Relaxed structures from a DFT study of Cu on Ga's site at the Ga core of the 30° Shockley partial in GaAs (F-43m)

They can include metastable forms and reference structures, such as a clean host or a free molecule. Learned potentials proposed many of the starting structures, and made any amorphous part.

The defect in the dipole's cell (As288CuGa287, charge -1, net moment 1 μB), relaxed in r2SCAN:
576
Lattice="21.4436 -19.6645 0.9696 20.3312 19.6645 -0.8532 0 0 16.0337" pbc="T T T"
As 12.492 9.402 -0.357
Ga 28.728 10.223 -0.284
As 17.197 6.129 -0.182
Ga 26.46 6.941 -0.191
As 19.489 9.394 -0.164
As 26.428 9.391 -0.202
Ga 14.825 10.216 -0.237
Ga 21.806 10.207 -0.155
As 14.848 12.678 -0.218
As 21.916 2.85 -0.061
Ga 17.263 3.677 -0.115
Ga 24.219 3.668 -0.08
As 24.155 6.121 -0.142
Ga 19.517 6.94 -0.146
As 21.805 12.662 -0.125
Ga 17.179 13.49 -0.142
Ga 24.117 13.479 -0.149
As 17.238 15.947 -0.067
As 24.137 15.932 -0.078
Ga 15.217 0.408 0.047
Ga 19.568 16.778 -0.03
As 12.969 -0.46 0.114
Ga 22.043 0.398 0.055
Ga 12.99 -2.921 0.278
Ga 26.846 -2.871 0.255
As 29.288 -6.945 0.411
As 31.629 -3.599 0.413
Ga 10.735 -6.305 0.467
Ga 31.617 -6.075 0.507
As 10.758 -3.897 0.472
As 8.396 -7.008 0.598
Ga 6.104 -2.902 0.725
Ga 33.982 -2.8 0.838
As 6.138 -0.43 0.884
Ga 3.898 0.439 0.967
As 41.175 -0.421 1.081
Ga 38.883 0.413 1.116
As 34.135 -0.351 1.211
As 4.219 2.882 1.202
Ga 6.585 3.678 1.278
As 6.636 6.139 1.375
Ga 34.478 3.739 1.481
As 34.524 6.184 1.529
Ga 8.982 6.926 1.557
Ga 11.327 10.248 1.622
As 11.429 2.806 1.678
As 32.173 3.005 1.669
As 13.69 6.126 1.722
Ga 29.901 7.017 1.688
As 29.889 9.451 1.706
As 9.584 -0.625 1.771
Ga 13.746 3.668 1.797
As 27.62 6.138 1.808
Ga 16.018 6.942 1.805
As 16.001 9.4 1.78
As 22.964 9.39 1.847
Ga 18.325 10.213 1.836
Ga 25.274 10.206 1.811
As 25.266 12.656 1.838
As 18.44 2.856 1.914
As 25.382 2.855 1.933
Ga 20.75 3.67 1.931
Ga 27.681 3.68 1.865
As 20.684 6.123 1.868
Ga 22.996 6.937 1.862
As 18.338 12.67 1.864
Ga 20.658 13.488 1.888
As 30.016 -0.413 2.005
Ga 11.774 0.388 2.049
As 20.705 15.943 1.963
Ga 23.021 16.775 1.953
As 16.306 -0.417 2.098
As 23.205 -0.424 2.078
Ga 18.597 0.407 2.068
Ga 25.495 0.402 2.056
As 18.716 -16.789 2.188
Ga 21.03 -15.96 2.165
As 21.102 -13.504 2.247
As 21.041 -3.688 2.199
Ga 16.418 -2.87 2.212
Ga 23.351 -2.875 2.206
Ga 16.494 -12.67 2.303
Ga 23.423 -12.687 2.262
As 16.501 -10.22 2.332
As 23.446 -10.23 2.292
Ga 18.81 -9.407 2.289
Ga 25.772 -9.418 2.339
As 18.788 -6.955 2.275
As 25.763 -6.961 2.315
Ga 14.163 -6.158 2.344
Ga 21.099 -6.141 2.262
As 14.128 -3.708 2.294
As 28.046 -3.685 2.301
Ga 30.366 -2.824 2.339
Ga 32.153 0.657 2.349
Ga 28.088 -6.141 2.387
Ga 9.564 -3.013 2.407
As 30.448 -10.262 2.487
Ga 11.88 -9.44 2.463
As 11.872 -7.006 2.486
As 32.79 -6.941 2.543
Ga 7.24 -6.197 2.62
Ga 35.131 -6.149 2.745
As 7.253 -3.755 2.676
As 35.184 -3.69 2.817
Ga 7.495 0.401 2.775
Ga 37.539 -2.89 2.918
As 2.808 -0.424 2.963
Ga 0.529 0.42 3.008
As 37.775 -0.435 3.118
Ga 35.493 0.371 3.173
As 7.802 2.821 3.269
As 35.612 2.857 3.437
Ga 10.179 3.587 3.61
As 10.164 6.072 3.591
Ga 33.379 6.995 3.553
Ga 31.085 3.852 3.691
As 31.05 6.267 3.687
Ga 12.494 6.927 3.701
As 12.495 9.402 3.651
Ga 28.735 10.239 3.729
As 14.937 2.853 3.844
As 17.194 6.126 3.827
Ga 26.465 6.952 3.815
As 19.491 9.396 3.844
As 26.433 9.403 3.808
Ga 14.828 10.216 3.771
As 14.849 12.678 3.791
As 28.844 2.864 3.863
Ga 17.257 3.671 3.897
Ga 24.223 3.672 3.928
As 24.16 6.126 3.869
Ga 19.514 6.94 3.863
Ga 21.809 10.212 3.854
As 21.817 12.669 3.882
Ga 17.181 13.486 3.872
Ga 24.131 13.491 3.859
As 24.178 15.948 3.925
Ga 28.92 0.384 4.035
As 21.921 2.854 3.95
As 17.236 15.942 3.952
Ga 19.566 16.774 3.984
As 12.793 -0.438 4.134
As 19.766 -0.416 4.082
As 26.635 -0.423 4.093
Ga 15.094 0.406 4.066
Ga 22.06 0.402 4.074
As 22.18 -16.784 4.16
Ga 17.574 -15.962 4.212
Ga 24.513 -15.956 4.182
As 17.577 -3.688 4.221
As 24.531 -3.693 4.233
Ga 19.878 -2.868 4.194
As 17.638 -13.503 4.29
As 24.583 -13.5 4.268
Ga 19.949 -12.683 4.26
Ga 26.918 -12.692 4.338
As 19.965 -10.227 4.291
Ga 15.349 -9.407 4.348
Ga 22.282 -9.411 4.292
As 15.327 -6.96 4.34
As 22.266 -6.957 4.276
Ga 17.63 -6.139 4.28
Ga 24.586 -6.146 4.303
Ga 12.947 -2.888 4.283
Ga 26.848 -2.869 4.27
As 13.049 -10.235 4.439
As 26.95 -10.228 4.356
As 29.297 -6.938 4.416
As 31.657 -3.587 4.413
Ga 29.285 -9.413 4.465
Ga 10.686 -6.152 4.476
Ga 31.628 -6.072 4.508
As 10.654 -3.692 4.477
As 8.389 -6.983 4.612
Ga 6.167 -2.895 4.729
Ga 34.041 -2.853 4.829
As 6.375 -0.432 4.826
Ga 32.257 0.655 4.845
Ga 4.065 0.413 4.928
As 41.162 -0.426 5.113
As 34.386 -0.432 5.213
Ga 38.882 0.417 5.161
As 4.245 2.87 5.2
Ga 6.603 3.662 5.274
As 6.648 6.129 5.37
Ga 34.517 3.762 5.462
As 34.539 6.199 5.535
As 32.237 2.978 5.64
Ga 8.989 6.921 5.561
Ga 11.328 10.248 5.629
As 11.401 2.8 5.694
As 13.684 6.118 5.734
Ga 29.904 7.013 5.715
As 29.891 9.449 5.722
Ga 13.727 3.654 5.812
Ga 27.679 3.685 5.848
As 27.621 6.141 5.815
Ga 16.012 6.937 5.814
As 16.001 9.395 5.787
Ga 18.326 10.21 5.845
Ga 25.27 10.206 5.821
As 18.438 2.857 5.923
As 25.385 2.856 5.943
Ga 20.748 3.671 5.939
As 20.682 6.124 5.876
Ga 22.994 6.938 5.869
As 22.961 9.39 5.856
As 18.344 12.666 5.873
As 25.262 12.655 5.852
Ga 20.665 13.489 5.895
As 30.268 -0.345 6.005
As 20.72 15.944 5.968
Ga 23.04 16.782 5.952
As 16.296 -0.417 6.071
As 23.215 -0.42 6.104
Ga 11.598 0.374 6.127
Ga 18.586 0.407 6.057
Ga 25.511 0.403 6.088
As 18.721 -16.785 6.199
Ga 21.037 -15.956 6.177
As 21.045 -3.684 6.213
Ga 16.402 -2.868 6.21
Ga 23.357 -2.871 6.22
As 21.104 -13.5 6.256
Ga 16.509 -12.66 6.31
Ga 23.425 -12.679 6.272
As 16.506 -10.212 6.344
As 23.452 -10.222 6.299
Ga 18.814 -9.4 6.3
Ga 25.779 -9.409 6.348
As 18.79 -6.949 6.288
As 25.778 -6.949 6.322
Ga 14.156 -6.149 6.343
Ga 21.101 -6.136 6.274
As 14.11 -3.699 6.285
As 28.079 -3.662 6.303
Ga 30.403 -2.786 6.334
Ga 11.877 -9.43 6.444
As 11.861 -6.992 6.445
Ga 28.107 -6.125 6.393
As 30.451 -10.265 6.494
As 32.791 -6.939 6.55
Ga 7.232 -6.191 6.641
Ga 9.532 -2.964 6.564
As 7.237 -3.756 6.717
Ga 35.135 -6.164 6.762
As 35.188 -3.705 6.842
Ga 37.538 -2.888 6.938
As 2.873 -0.417 6.92
Ga 7.405 0.405 6.932
As 9.576 -0.6 7.035
Ga 0.585 0.419 6.987
As 37.752 -0.427 7.164
Ga 35.484 0.452 7.218
As 7.766 2.837 7.295
As 35.621 2.903 7.447
Ga 10.153 3.583 7.624
As 10.158 6.07 7.604
Ga 33.381 7.005 7.559
Ga 31.09 3.751 7.666
As 31.077 6.197 7.687
Ga 12.487 6.927 7.709
As 12.493 9.402 7.66
Ga 28.725 10.236 7.738
As 17.194 6.131 7.836
Ga 26.459 6.943 7.825
As 26.428 9.393 7.815
Ga 14.829 10.208 7.78
As 14.855 12.668 7.802
As 14.941 2.846 7.852
As 28.829 2.888 7.871
Ga 17.251 3.677 7.904
Ga 24.22 3.671 7.937
As 24.154 6.124 7.877
Ga 19.513 6.942 7.872
As 19.489 9.396 7.855
Ga 21.805 10.212 7.863
As 21.809 12.667 7.894
Ga 17.186 13.485 7.879
Ga 24.121 13.489 7.87
As 24.155 15.943 7.941
Ga 29.043 0.446 7.991
As 21.916 2.852 7.958
As 17.25 15.942 7.96
Ga 19.583 16.776 7.99
As 12.897 -0.433 8.116
As 19.735 -0.414 8.091
As 26.74 -0.411 8.086
Ga 15.158 0.398 8.071
Ga 22.038 0.4 8.085
As 22.193 -16.784 8.164
Ga 17.598 -15.952 8.228
Ga 24.526 -15.961 8.183
As 17.559 -3.681 8.228
As 24.554 -3.681 8.24
Ga 19.864 -2.865 8.2
As 17.645 -13.496 8.3
As 24.59 -13.503 8.269
Ga 19.957 -12.678 8.27
Ga 26.927 -12.701 8.339
As 19.973 -10.222 8.299
Ga 22.289 -9.406 8.301
As 15.311 -6.952 8.348
As 22.277 -6.95 8.282
Ga 17.618 -6.133 8.288
Ga 24.599 -6.137 8.31
Ga 12.95 -2.888 8.293
Ga 26.88 -2.864 8.278
As 13.031 -10.214 8.444
As 26.953 -10.235 8.362
Ga 15.34 -9.402 8.356
As 29.295 -6.941 8.426
As 31.638 -3.599 8.425
Ga 29.285 -9.417 8.472
Ga 10.725 -6.251 8.489
Ga 31.625 -6.085 8.521
As 10.715 -3.845 8.494
As 8.395 -6.995 8.62
Ga 6.124 -2.87 8.748
Ga 34.004 -2.883 8.839
As 6.209 -0.406 8.915
Ga 3.953 0.424 8.979
As 41.219 -0.425 9.107
As 34.299 -0.426 9.185
Ga 38.936 0.417 9.164
As 4.224 2.876 9.219
Ga 6.588 3.671 9.29
As 6.639 6.134 9.389
Ga 34.547 3.765 9.498
As 34.536 6.202 9.543
Ga 8.984 6.92 9.571
Ga 11.325 10.247 9.638
Ga 32.241 0.661 9.72
As 11.414 2.795 9.7
As 32.226 3.049 9.713
As 13.685 6.123 9.74
Ga 29.912 6.997 9.706
As 29.893 9.437 9.717
Ga 13.727 3.662 9.813
As 27.625 6.138 9.822
Ga 16.012 6.941 9.824
As 15.998 9.399 9.802
Ga 25.27 10.206 9.828
As 18.431 2.855 9.931
As 25.386 2.853 9.946
Ga 20.743 3.67 9.947
Ga 27.678 3.684 9.889
As 20.679 6.123 9.885
Ga 22.991 6.937 9.879
As 22.961 9.389 9.864
Ga 18.323 10.212 9.855
As 18.338 12.669 9.887
As 25.263 12.655 9.856
Ga 20.659 13.489 9.907
As 9.51 -0.609 9.956
As 20.71 15.944 9.988
Ga 23.03 16.778 9.971
As 16.269 -0.415 10.12
As 23.242 -0.418 10.086
As 30.139 -0.402 10.109
Ga 11.694 0.365 10.096
Ga 18.567 0.405 10.086
Ga 25.55 0.401 10.075
As 18.731 -16.784 10.214
Ga 21.046 -15.957 10.185
As 21.048 -3.683 10.211
Ga 16.396 -2.866 10.23
Ga 23.361 -2.87 10.221
As 21.11 -13.501 10.264
Ga 16.51 -12.66 10.321
Ga 23.432 -12.684 10.277
As 16.506 -10.212 10.346
As 23.454 -10.225 10.307
Ga 18.815 -9.4 10.305
As 25.776 -6.952 10.33
As 18.792 -6.949 10.288
Ga 21.104 -6.135 10.276
As 14.102 -3.693 10.306
As 28.078 -3.669 10.324
Ga 25.78 -9.413 10.354
Ga 14.15 -6.144 10.362
Ga 28.104 -6.132 10.407
Ga 30.424 -2.855 10.397
As 30.448 -10.266 10.504
Ga 11.876 -9.428 10.478
As 11.858 -6.989 10.504
Ga 9.545 -2.96 10.476
As 32.786 -6.941 10.566
Ga 7.233 -6.19 10.64
As 7.248 -3.754 10.703
Ga 35.132 -6.164 10.763
As 35.182 -3.71 10.844
Ga 37.531 -2.89 10.935
Ga 7.522 0.397 10.908
As 2.836 -0.421 10.983
Ga 0.552 0.417 11.04
As 37.751 -0.429 11.128
Ga 35.482 0.429 11.26
As 7.78 2.835 11.302
As 35.614 2.897 11.485
Ga 10.156 3.581 11.621
As 10.161 6.069 11.612
Ga 33.383 6.993 11.576
As 31.063 6.229 11.696
Ga 12.489 6.926 11.717
As 12.492 9.402 11.67
Ga 28.737 10.229 11.741
Ga 31.068 3.803 11.789
As 17.189 6.123 11.845
Ga 26.464 6.949 11.833
As 26.433 9.399 11.821
Ga 14.823 10.219 11.793
As 14.841 12.683 11.818
As 14.925 2.846 11.86
As 28.823 2.871 11.894
Ga 17.247 3.667 11.914
Ga 24.221 3.671 11.943
As 24.16 6.124 11.881
Ga 19.51 6.937 11.881
As 19.488 9.392 11.862
Ga 21.805 10.21 11.871
As 21.813 12.666 11.901
Ga 17.173 13.492 11.89
Ga 24.127 13.488 11.876
As 21.919 2.852 11.96
As 17.223 15.949 11.975
As 24.172 15.945 11.95
Ga 19.555 16.776 12.001
As 19.768 -0.418 12.081
As 26.702 -0.417 12.105
Ga 15.063 0.399 12.106
Ga 22.062 0.401 12.07
As 22.183 -16.785 12.183
Ga 17.584 -15.954 12.24
Ga 24.515 -15.958 12.197
As 17.576 -3.689 12.228
As 24.541 -3.688 12.245
Ga 19.877 -2.869 12.203
As 12.751 -0.437 12.197
Ga 29.005 0.422 12.161
As 17.644 -13.496 12.311
As 24.584 -13.502 12.285
Ga 19.954 -12.679 12.276
As 19.969 -10.223 12.306
Ga 22.285 -9.409 12.307
As 15.326 -6.96 12.348
As 22.27 -6.954 12.289
Ga 17.63 -6.139 12.293
Ga 24.591 -6.144 12.318
Ga 12.937 -2.884 12.313
Ga 26.862 -2.868 12.295
Ga 26.918 -12.693 12.35
As 13.048 -10.238 12.446
As 26.948 -10.231 12.373
Ga 15.348 -9.407 12.362
As 29.292 -6.944 12.439
Ga 29.282 -9.416 12.481
Ga 10.682 -6.152 12.512
Ga 31.619 -6.074 12.536
As 10.645 -3.691 12.528
As 31.656 -3.599 12.471
As 8.387 -6.993 12.624
Ga 6.159 -2.902 12.749
Ga 34.038 -2.811 12.839
As 6.341 -0.438 12.898
Ga 4.044 0.416 12.979
As 34.179 -0.388 13.116
As 41.135 -0.423 13.127
Ga 38.84 0.409 13.192
As 4.238 2.874 13.223
Ga 6.591 3.682 13.29
As 6.641 6.141 13.393
Ga 34.46 3.788 13.513
Cu 32.209 0.658 13.605
As 34.54 6.22 13.56
Ga 8.985 6.925 13.576
Ga 11.325 10.251 13.647
As 11.381 2.78 13.723
As 32.22 2.948 13.696
Ga 29.912 6.999 13.73
As 29.893 9.436 13.729
Ga 13.719 3.641 13.828
As 13.675 6.107 13.752
As 27.62 6.143 13.83
Ga 16.006 6.932 13.832
As 15.995 9.392 13.806
Ga 25.27 10.199 13.836
As 18.441 2.855 13.935
Ga 27.664 3.69 13.894
As 20.683 6.122 13.891
Ga 22.995 6.934 13.885
As 22.961 9.386 13.871
Ga 18.321 10.208 13.861
As 25.258 12.648 13.868
As 18.337 12.665 13.889
Ga 20.658 13.486 13.911
As 25.374 2.851 13.954
Ga 20.75 3.669 13.953
As 20.706 15.942 13.984
Ga 23.023 16.779 13.968
As 16.317 -0.424 14.077
As 23.206 -0.424 14.097
As 30.232 -0.371 14.134
Ga 18.603 0.405 14.064
Ga 25.5 0.396 14.078
As 18.711 -16.792 14.226
Ga 21.028 -15.96 14.196
As 21.044 -3.686 14.222
Ga 16.415 -2.875 14.226
Ga 23.354 -2.874 14.229
As 21.098 -13.504 14.274
Ga 16.508 -12.652 14.331
Ga 23.419 -12.685 14.287
As 23.444 -10.229 14.316
Ga 18.816 -9.399 14.315
As 25.762 -6.965 14.34
As 18.792 -6.949 14.3
Ga 21.102 -6.138 14.287
As 14.125 -3.712 14.294
As 28.054 -3.692 14.329
Ga 11.621 0.371 14.256
As 16.509 -10.206 14.358
Ga 25.77 -9.42 14.365
Ga 14.165 -6.162 14.359
Ga 28.087 -6.143 14.414
Ga 30.361 -2.789 14.38
As 30.448 -10.263 14.513
Ga 11.881 -9.45 14.459
As 11.873 -7.015 14.457
As 32.784 -6.94 14.574
Ga 9.529 -3.012 14.634
Ga 7.232 -6.211 14.653
As 7.227 -3.774 14.737
Ga 35.119 -6.136 14.784
As 35.158 -3.676 14.87
As 2.832 -0.418 14.946
Ga 37.507 -2.87 14.954
Ga 0.55 0.418 15.006
Ga 7.338 0.426 14.986
As 37.634 -0.407 15.17
Ga 35.301 0.431 15.19
As 9.513 -0.619 15.259
As 7.755 2.848 15.313
As 35.58 2.888 15.468
Ga 10.149 3.594 15.645
As 10.153 6.077 15.622
Ga 33.368 7.002 15.584
Ga 31.081 3.766 15.675
As 31.059 6.21 15.718
Ga 12.487 6.927 15.726
As 14.95 2.848 15.866
As 28.817 2.876 15.887
Ga 28.924 0.414 15.992
As 19.745 -0.417 16.099
As 26.643 -0.423 16.103
As 22.184 -16.786 16.184
Ga 17.556 -15.965 16.244
Ga 24.515 -15.957 16.2
As 17.571 -3.687 16.242
Ga 19.873 -2.869 16.214
As 17.633 -13.505 16.318
As 24.583 -13.502 16.288
Ga 19.944 -12.686 16.287
As 19.965 -10.229 16.316
Ga 22.28 -9.414 16.318
As 22.265 -6.96 16.3
Ga 17.625 -6.139 16.305
Ga 24.584 -6.148 16.327
As 24.529 -3.695 16.256
Ga 26.918 -12.697 16.359
As 26.947 -10.234 16.382
Ga 15.342 -9.408 16.373
As 15.32 -6.96 16.363
As 13.034 -10.22 16.464
Ga 29.28 -9.417 16.49
